Relaxed crystal structures

Tl2Cd3Br8 (R-3m), relaxed in r2SCAN+rVV10:
{"group": "R-3m", "cell": {"a": 8.055, "c": 23.086}, "sites": [["Tl", "6c", 0, 0, 0.3345], ["Cd", "9d", 0.5, 0, 0.5], ["Br", "6c", 0, 0, 0.0972], ["Br", "18h", 0.1627, 0.8373, 0.2332]]}

Tl3CdCl5 (I4/mcm), relaxed in r2SCAN+rVV10:
{"group": "I4/mcm", "cell": {"a": 8.108, "c": 15.378}, "sites": [["Tl", "4a", 0, 0, 0.25], ["Tl", "8h", 0.6521, 0.1521, 0], ["Cd", "4b", 0, 0.5, 0.25], ["Cl", "4c", 0, 0, 0], ["Cl", "16l", 0.1688, 0.6688, 0.1505]]}

Tl2CdCl4 (Fd-3m), relaxed in r2SCAN+rVV10:
{"group": "Fd-3m", "origin": 2, "cell": {"a": 12.233}, "sites": [["Tl", "16d", 0.5, 0.5, 0.5], ["Cd", "8a", 0.125, 0.125, 0.125], ["Cl", "32e", 0.242, 0.242, 0.242]]}

Tl2CdCl4 (P21/m), relaxed in r2SCAN+rVV10:
{"group": "P2_1/m", "cell": {"a": 7.161, "b": 7.011, "c": 8.833, "beta": 108.96}, "sites": [["Tl", "2e", 0.2099, 0.25, 0.5523], ["Tl", "2e", 0.2641, 0.25, 0.065], ["Cd", "2e", 0.2322, 0.75, 0.2973], ["Cl", "4f", -0.0152, 0.4892, 0.2318], ["Cl", "2e", 0.4179, 0.75, 0.585], ["Cl", "2e", 0.4311, 0.75, 0.1194]]}

Tl2CdCl4 (P21), relaxed in r2SCAN+rVV10:
{"group": "P2_1", "cell": {"a": 7.254, "b": 7.162, "c": 8.717, "beta": 109.73}, "sites": [["Tl", "2a", 0.2016, 0.21, 0.554], ["Tl", "2a", 0.2656, 0.204, 0.0665], ["Cd", "2a", 0.241, 0.7311, 0.2989], ["Cl", "2a", 0.0128, 0.4653, 0.2397], ["Cl", "2a", -0.0196, 0.9797, 0.2244], ["Cl", "2a", 0.4415, 0.8205, 0.58], ["Cl", "2a", 0.4347, 0.7678, 0.1185]]}

Tl2CdCl4 (C2/c), relaxed in r2SCAN+rVV10:
{"group": "C2/c", "cell": {"a": 12.303, "b": 10.043, "c": 6.421, "beta": 100.35}, "sites": [["Tl", "8f", 0.3318, 0.1274, 0.3141], ["Cd", "4e", 0, 0.1082, 0.25], ["Cl", "8f", 0.1306, -0.0732, 0.1074], ["Cl", "8f", 0.1172, 0.2959, 0.122]]}

Tl2CdCl4 (Cmce), relaxed in r2SCAN+rVV10:
{"group": "Cmce", "cell": {"a": 7.097, "b": 15.346, "c": 7.565}, "sites": [["Tl", "8f", 0, 0.1386, 0.4638], ["Cd", "4a", 0, 0, 0], ["Cl", "8e", 0.25, 0.4791, 0.25], ["Cl", "8f", 0, 0.1661, 0.0546]]}

Tl2Cd3Cl8 (R-3m), relaxed in r2SCAN+rVV10:
{"group": "R-3m", "cell": {"a": 7.717, "c": 22.092}, "sites": [["Tl", "6c", 0, 0, 0.3394], ["Cd", "9d", 0.5, 0, 0.5], ["Cl", "6c", 0, 0, 0.099], ["Cl", "18h", 0.1595, 0.8405, 0.2322]]}
